Relaxed structures: amorphous Si61Ta39 oxide

A learned potential made each cell by melting and quenching, and set its density. DFT then relaxed only the atoms.

A cell of the glass (O55Si15Ta10), relaxed in r2SCAN:
80
Lattice="10.8174 0 0 0 10.8174 0 0 0 10.8174" pbc="T T T"
Ta 4.825 8.51 0.228
O 9.046 3.02 0.259
O 8.034 6.05 0.408
O 3.452 9.837 0.409
Si 4.229 3.267 0.501
O 6.572 9.027 0.588
O 3.787 7.044 0.999
O 10.431 6.698 1.105
O 3.367 4.409 1.252
O 0.947 9.848 1.402
O 10.091 0.951 1.492
O 5.23 2.455 1.489
O 5.791 5.374 1.455
Si 4.228 5.681 1.751
O 9.003 9.462 1.975
Ta 9.52 2.643 2.108
Si 10.389 10.303 2.136
O 10.335 4.318 2.196
O 6.634 0.413 2.335
O 4.97 8.884 2.446
Ta 7.148 9.332 2.429
Si 10.542 5.884 2.524
Si 6.273 1.945 2.6
O 7.73 2.723 2.637
O 7.262 7.444 2.928
O 1.209 5.973 3.131
O 3.974 5.651 3.339
O 9.455 6.3 3.675
O 10.631 10.372 3.743
O 10.45 2.132 3.818
Si 4.095 8.73 3.816
O 2.782 7.776 3.893
Si 2.57 6.184 3.951
O 5.69 2.432 4.075
Si 7.903 6.55 4.112
O 3.428 10.153 4.241
O 7.105 9.702 4.338
O 7.188 5.092 4.477
Si 10.788 0.83 4.739
O 5.103 8.139 4.952
O 2.49 5.357 5.348
Ta 6.327 3.658 5.36
O 1.439 0.597 5.467
O 7.645 7.412 5.487
Si 6.568 8.655 5.455
Si 2.675 10.359 5.663
O 9.693 0.883 5.955
O 7.569 2.685 6.3
O 4.864 4.218 6.373
O 2.238 8.92 6.357
O 3.848 0.052 6.658
O 6.327 9.392 6.854
Ta 3.035 4.948 7.117
Ta 8.601 1.232 7.464
O 1.339 5.82 7.623
O 3.659 6.581 7.675
Ta 1.821 7.672 7.731
O 0.018 8.283 7.731
Ta 5.259 10.626 7.928
O 6.856 0.888 8.011
O 2.72 3.272 8.145
O 9.007 10.248 8.155
O 9.374 2.577 8.535
O 4.463 1.352 8.775
Si 9.851 9.013 8.813
Si 3.025 1.97 9.119
O 7.554 4.357 9.24
O 4.916 9.39 9.236
O 1.943 0.715 9.251
O 2.142 8.429 9.417
Si 9.014 3.776 9.648
O 9.24 7.746 9.655
O 9.978 5.11 9.76
O 5.591 6.951 9.913
O 10.754 9.806 9.876
O 5.084 3.992 10.148
Ta 6.405 5.404 10.441
Ta 1.718 10.047 10.455
Si 9.471 6.44 10.611
O 3.073 2.352 10.694

A cell of the glass (O55Si15Ta10), relaxed in r2SCAN:
80
Lattice="10.8174 0 0 0 10.8174 0 0 0 10.8174" pbc="T T T"
Si 4.05 4.062 0.127
O 1.149 4.218 0.086
Ta 3.175 1.074 0.369
O 9.407 4.255 0.499
O 3.653 2.752 1.025
O 9.037 1.754 1.052
O 3.879 5.322 1.093
Si 0.021 4.639 1.152
Si 6.104 10.379 1.255
O 4.454 10.471 1.359
O 0.093 6.21 1.468
O 3.633 7.796 1.661
O 0.785 8.766 1.772
O 6.584 8.973 1.881
Ta 2.609 9.325 1.912
O 6.817 0.773 2.086
O 2.253 0.524 2.227
Si 4.186 6.386 2.248
O 8.51 7.171 2.206
Si 8.18 1.597 2.448
O 5.791 6.522 2.444
O 0.11 3.845 2.561
Si 7.007 7.614 2.662
Ta 10.397 7.611 2.667
O 7.806 3.041 3.141
O 9.05 0.792 3.571
O 3.272 6.071 3.566
O 9.576 9.075 3.582
O 2.682 9.439 3.759
O 0.771 7.049 4.037
Si 0.319 3.541 4.129
Ta 2.024 0.482 4.244
O 1.202 2.188 4.231
O 7.026 7.832 4.277
Si 8.107 3.848 4.54
O 8.147 5.483 4.53
Si 9.634 10.401 4.486
Si 2.001 6.094 4.599
O 1.286 4.66 4.772
O 0.421 10.579 4.813
O 9.676 3.444 4.885
Si 7.746 6.847 5.348
O 6.839 3.525 5.538
O 3.226 0.668 5.64
O 8.996 10.225 5.947
O 9.043 7.6 5.973
O 2.546 6.503 6.079
O 4.301 4.516 6.554
O 6.708 6.543 6.562
Si 5.666 3.618 6.681
O 5.097 2.144 6.97
Ta 9.138 8.926 7.427
Ta 3.827 0.879 7.57
Ta 3.099 5.585 7.678
O 2.731 9.967 7.818
O 1.448 4.594 7.919
O 2.315 2.002 7.983
O 6.433 4.158 8.016
O 5.368 10.543 7.95
O 0.01 9.093 8.313
O 8.368 7.513 8.397
O 7.923 10.052 8.356
O 4.697 6.237 8.503
Ta 6.571 6.724 8.482
O 2.289 7.228 8.72
Ta 1.804 8.965 8.98
Si 6.426 9.952 9.003
Ta 1.346 3.182 9.237
O 6.041 8.379 9.193
O 10.325 2.655 9.451
O 3.261 4.141 9.521
O 4.073 1.089 9.591
Si 6.772 4.044 9.601
O 7.808 2.849 9.795
O 7.229 5.584 9.855
O 1.596 1.589 10.454
O 6.49 10.56 10.509
Si 9.185 2.809 10.62
O 5.587 3.759 10.615
O 2.334 9.742 10.665

A cell of the glass (O57Si16Ta10), relaxed in r2SCAN:
83
Lattice="10.9536 0 0 0 10.9536 0 0 0 10.9536" pbc="T T T"
O 0.53 9.929 0.03
O 1.434 3.372 0.168
O 6.255 0.772 0.397
O 9.293 6.603 0.523
O 3.696 1.667 0.654
O 2.226 6.917 0.959
O 5.295 5.541 1.065
O 9.243 0.102 1.197
Si 10.836 10.689 1.307
O 0.739 1.113 1.517
Ta 2.233 2.283 1.599
Ta 7.417 0.049 1.916
O 7.399 5.124 2.217
Ta 9.145 5.741 2.319
O 0.216 5.779 2.315
O 2.489 4.065 2.353
O 5.457 10.248 2.369
Ta 2.026 5.858 2.492
O 0.169 9.702 2.58
Si 5.84 5.661 2.702
O 7.762 9.36 2.712
O 6.281 7.231 2.929
O 4.159 5.983 3.147
O 9.596 4.186 3.407
O 7.54 0.933 3.525
O 2.534 1.73 3.452
Ta 5.954 8.96 3.569
O 9.047 6.959 3.716
O 2.156 6.756 4.2
Si 0.103 9.846 4.189
O 6.018 4.849 4.29
Si 3.754 6.816 4.526
O 4.339 8.315 4.453
O 9.801 10.83 4.501
O 0.755 3.206 4.789
Si 10.378 4.156 4.829
O 1.38 10.665 4.772
O 10.872 8.405 4.903
Si 9.935 7.1 5.109
Ta 1.699 1.56 5.166
O 6.618 9.825 5.152
O 10.735 5.697 5.263
Ta 8.13 0 5.355
Si 5.501 4.898 5.842
O 4.268 5.997 5.825
O 9.416 3.567 5.978
O 3.104 1.731 6.397
O 8.946 7.295 6.37
O 7.977 1.442 6.474
O 4.947 3.498 6.524
O 0.358 1.335 6.661
O 8.802 9.821 6.792
O 6.614 5.358 6.971
Si 3.911 2.691 7.481
Si 8.588 8.389 7.531
Ta 9.163 2.614 7.587
O 7.017 8.34 8.011
O 2.842 3.724 8.149
Si 0.408 0.805 8.215
O 7.765 3.488 8.45
O 10.587 3.674 8.422
Si 7.016 4.946 8.502
O 0.993 10.263 8.451
O 9.786 1.094 8.598
O 4.574 1.744 8.688
O 9.474 8.018 8.882
O 1.332 1.777 9.102
Ta 1.297 3.748 9.294
O 8.01 5.972 9.255
O 5.737 4.78 9.476
Si 6.342 8.545 9.49
O 5.586 9.97 9.531
O 2.023 8.14 9.643
O 1.005 5.67 9.696
Si 1.671 9.712 9.839
O 5.338 7.365 9.93
O 3.452 5.746 10.062
Si 8.678 7.21 10.098
Ta 4.698 0.581 10.229
O 3.063 10.503 10.182
Si 2.132 6.663 10.288
Si 5.014 5.859 10.466
O 7.577 8.355 10.554

A cell of the glass (O55Si15Ta10), relaxed in r2SCAN:
80
Lattice="10.8174 0 0 0 10.8174 0 0 0 10.8174" pbc="T T T"
Ta 0.02 9.209 0.08
O 9.519 4.992 0.326
Si 1.433 6.206 0.297
O 1.198 10.72 0.273
O 9.419 10.703 0.516
O 1.194 7.803 0.644
O 9.358 8.214 0.648
O 6.218 1.122 0.808
O 3.392 1.405 0.806
O 8.352 2.683 0.784
O 7.201 6.804 0.753
Ta 4.762 2.789 0.87
Ta 7.807 4.525 1.054
Si 1.961 0.856 1.342
Si 7.933 8.099 1.412
O 7.126 9.498 1.366
O 1.166 5.192 1.534
O 6.13 3.722 1.724
O 1.089 2.179 1.807
O 3.542 3.875 1.827
Si 6.272 10.739 1.953
O 4.78 10.178 2.154
Ta 1.843 3.739 2.646
O 2.216 10.656 2.59
O 8.338 5.182 2.84
O 8.356 7.813 2.944
Si 3.605 10.128 3.235
O 6.924 0.54 3.299
O 3.403 8.602 3.73
Si 8.682 6.46 3.753
O 2.794 2.574 3.881
O 1.239 4.685 4.177
O 10.191 6.506 4.338
O 3.949 0.251 4.489
O 6.467 9.107 4.628
O 5.059 6.785 4.96
Si 3.758 7.734 5.026
Ta 7.205 0.01 5.148
O 7.808 6.576 5.124
O 0.932 0.996 5.162
O 9.117 0.258 5.334
O 2.48 6.815 5.287
Ta 2.738 1.454 5.402
Ta 0.802 6.06 5.493
Ta 6.501 7.656 5.87
O 6.248 1.145 6.044
Si 10.465 0.643 6.119
O 4.206 8.666 6.308
O 2.848 2.948 6.571
O 0.916 4.759 6.836
O 0.392 7.545 6.759
O 3.09 0.277 6.923
O 10.191 2.004 6.958
O 7.06 9.432 6.993
O 0.147 10.198 6.985
O 6.633 6.803 7.534
Si 3.631 9.697 7.478
Si 2.038 3.857 7.62
Si 0.716 8.845 7.652
O 2.301 8.933 8.042
O 3.062 4.869 8.317
Si 10.401 2.69 8.406
Si 6.529 9.785 8.527
O 4.887 9.899 8.475
O 1.19 2.906 8.643
O 9.708 4.128 8.59
O 8.843 6.506 9.073
O 10.756 8.859 9.103
O 7.249 0.29 9.164
O 9.692 1.678 9.436
O 5.053 6.268 9.415
Ta 6.938 6.642 9.429
O 6.885 8.569 9.54
Si 3.9 5.213 9.646
Si 9.86 5.384 9.613
O 0.58 5.903 9.752
O 4.499 3.734 10.119
O 7.083 4.79 10.148
Ta 8.318 1.098 10.572
O 2.972 5.921 10.745

A cell of the glass (O57Si16Ta10), relaxed in r2SCAN:
83
Lattice="10.9536 0 0 0 10.9536 0 0 0 10.9536" pbc="T T T"
Ta 4.801 9.549 0.037
O 0.72 1.815 0.286
O 6.594 9.977 0.507
O 9.209 9.727 0.594
O 9.861 4.812 0.703
O 8.895 2.388 0.75
O 3.971 0.132 0.85
O 2.992 6.171 0.946
O 6.433 2.854 1.121
O 1.098 7.938 1.056
Ta 10.861 9.448 1.442
Si 9.588 3.512 1.638
O 4.59 8.649 1.754
Si 0.772 1.629 1.886
Si 1.98 6.947 1.975
O 0.187 0.154 2.346
Si 3.583 0.727 2.309
O 2.31 1.707 2.357
O 10.894 2.913 2.393
O 4.804 1.616 2.892
O 8.594 3.932 2.931
O 1.108 5.988 2.967
O 10.538 8.264 3.02
Ta 6.34 2.632 3.112
O 7.83 1.323 3.173
O 2.66 7.817 3.207
Si 3.88 8.893 3.173
O 3.28 10.401 3.25
O 5.89 4.385 3.849
O 9.574 5.915 4.34
Ta 0.136 6.955 4.332
Si 9.121 4.356 4.433
O 4.819 8.692 4.455
O 10.291 3.374 4.936
O 9.14 10.331 4.91
Ta 7.827 0.82 4.998
O 6.412 2.15 4.99
Si 6.388 4.826 5.345
O 6.517 10.489 5.346
O 7.921 4.292 5.492
O 6.54 6.422 5.526
O 10.951 8.415 5.533
Si 5.279 9.542 5.755
Si 9.618 9.221 5.982
O 0.814 5.962 6.166
O 0.368 1.232 6.347
O 8.822 1.792 6.346
Si 10.307 2.497 6.322
O 8.432 8.147 6.254
O 4.113 10.382 6.424
O 5.439 4.311 6.576
Si 7.038 7.448 6.676
O 5.847 8.515 6.858
O 10.073 9.989 7.326
O 10.813 3.552 7.436
Si 0.331 0.086 7.518
O 4.018 1.938 7.557
O 1.798 10.38 7.596
O 2.612 4.16 7.798
Ta 0.947 5.112 7.807
Ta 3.521 0.219 8.084
Ta 4.539 3.714 8.098
O 7.166 6.735 8.119
O 10.942 0.794 8.943
O 10.455 5.516 9.12
O 2.049 6.325 9.066
O 4.827 10.462 9.233
O 5.837 2.882 9.279
O 4.518 5.235 9.296
O 7.842 8.915 9.469
O 2.527 0.942 9.586
Si 7.187 7.409 9.606
O 8.307 3.955 9.7
O 7.859 0.675 9.983
Ta 3.513 6.642 10.122
Si 1.05 0.677 10.156
Si 9.259 5.214 10.172
O 5.677 7.588 10.242
O 3.36 8.507 10.165
O 8.247 6.477 10.425
Ta 7.368 2.487 10.467
Si 7.935 10.104 10.571
O 0.889 10.205 10.921

A cell of the glass (O57Si16Ta10), relaxed in r2SCAN:
83
Lattice="10.9536 0 0 0 10.9536 0 0 0 10.9536" pbc="T T T"
O 5.402 6.156 0.429
O 3.485 8.796 0.387
O 3.904 3.953 0.587
O 2.814 6.325 0.569
O 1.202 4.187 0.655
Si 10.683 4.864 0.699
O 1.036 9.943 0.7
O 9.653 0.355 0.816
O 0.895 1.628 0.806
O 5.336 10.586 0.808
Ta 2.418 2.802 0.937
Si 4.976 8.99 0.936
Si 4.117 5.469 1.084
Si 0.246 0.276 1.335
O 10.8 6.371 1.266
O 9.691 4.023 1.661
O 5.131 8.33 2.387
O 4.312 5.377 2.68
Si 10.917 7.018 2.722
O 2.625 2.678 2.823
O 10.366 8.54 2.849
O 0.626 0.047 2.889
O 1.493 7.374 3.128
Ta 9.371 3.766 3.532
Ta 1.128 9.269 3.548
O 3.033 9.436 3.53
O 8.762 1.986 3.619
O 7.841 4.963 3.609
O 0.277 3.353 3.784
O 10.092 6.07 3.775
Si 4.324 8.505 3.806
Si 1.841 3.329 4.123
O 7.565 8.093 4.071
Si 3.797 5.517 4.189
O 2.317 4.872 4.311
O 7.381 10.843 4.266
O 3.961 7.096 4.532
Si 8.651 0.785 4.723
Ta 8.357 6.51 4.677
O 5.319 9.305 4.783
O 9.906 10.715 4.829
Si 6.918 9.413 4.874
O 4.655 4.612 5.258
O 0.88 9.196 5.39
O 2.15 2.468 5.46
O 9.332 4.073 5.495
O 6.974 5.991 5.928
Si 10.83 10.286 6.094
O 8.711 1.457 6.187
O 9.155 7.269 6.215
O 7.4 9.343 6.388
O 0.83 0.488 6.64
Ta 5.965 4.646 6.635
Si 1.45 1.96 6.835
O 7.026 3.21 6.858
Ta 9.209 3.085 7.112
O 0.196 2.923 7.206
O 9.964 9.633 7.257
Ta 8.544 8.401 7.648
O 2.638 1.806 7.957
O 8.833 4.699 8.048
O 5.433 5.226 8.321
O 6.826 7.704 8.302
O 9.305 1.872 8.837
O 9.408 7.198 8.879
O 4.761 0.314 8.958
Si 3.194 0.86 9.164
O 7.917 9.981 9.157
Si 8.981 5.691 9.318
O 3.994 7.214 9.317
O 2.266 10.503 9.272
Ta 5.884 6.659 9.56
O 10.651 10.253 9.554
Ta 9.128 0.407 9.907
O 1.485 8.089 9.878
Ta 6.167 10.603 10.039
O 7.563 5.806 10.068
Si 1.125 9.664 10.053
O 10.139 4.966 10.166
O 7.296 0.99 10.534
O 3.214 1.671 10.547
Si 2.909 7.543 10.457
O 6.029 8.597 10.651
